Relaxed structures: Pm-3m MgAu(110) on P4/nmm HfSiS(001)

5 cells of MgAu(110) on 6 of HfSiS(001), with [1-1-2] along [120]; the film is strained by +2.5% and −3.4% in the plane and +1.4% along its normal. The learned potential PET-MAD placed the film on the substrate, for up to three pairs of terminations. DFT then relaxed up to 6 Å on each side of the interface, with the rest of the substrate held and the rest of the film rigid, and the same atoms of each slab alone.

The strained slab of Pm-3m MgAu(110) alone (25 Au and 25 Mg atoms), relaxed in r2SCAN+rVV10:
50
Lattice="3.5148 7.0297 0 -7.0297 7.0297 0 0 0 22.4" pbc="T T F"
Mg -3.215 4.476 6.512
Mg -0.403 5.881 6.512
Mg 2.409 7.287 6.512
Mg -5.324 8.693 6.512
Mg -2.512 10.099 6.512
Au -0.754 3.068 6.626
Au 2.058 4.474 6.626
Au -5.675 5.88 6.626
Au -2.863 7.286 6.626
Au -0.051 8.692 6.626
Au 0.297 0.961 8.876
Mg -2.162 2.369 8.871
Mg 0.65 3.775 8.871
Au -1.811 5.179 8.876
Mg -4.271 6.587 8.871
Au 1.001 6.585 8.876
Mg -1.459 7.993 8.871
Au -3.92 9.397 8.876
Au -1.108 10.803 8.876
Mg -3.568 12.21 8.871
Au -0.757 3.072 11.2
Mg -3.217 4.478 11.2
Au 2.055 4.478 11.2
Au -5.678 5.884 11.2
Mg -0.405 5.884 11.2
Au -2.866 7.29 11.2
Mg 2.407 7.29 11.2
Mg -5.326 8.695 11.2
Au -0.054 8.695 11.2
Mg -2.514 10.101 11.2
Au 0.296 0.962 13.522
Mg -2.162 2.37 13.531
Mg 0.65 3.776 13.531
Au -1.813 5.18 13.522
Mg -4.271 6.588 13.531
Au 0.999 6.586 13.522
Mg -1.459 7.994 13.531
Au -3.921 9.398 13.522
Au -1.11 10.803 13.522
Mg -3.568 12.211 13.531
Au -0.753 3.067 15.776
Au 2.058 4.473 15.776
Au -5.674 5.879 15.776
Au -2.862 7.285 15.776
Au -0.05 8.691 15.776
Mg -3.214 4.475 15.888
Mg -0.403 5.881 15.888
Mg 2.409 7.287 15.888
Mg -5.323 8.693 15.888
Mg -2.511 10.099 15.888
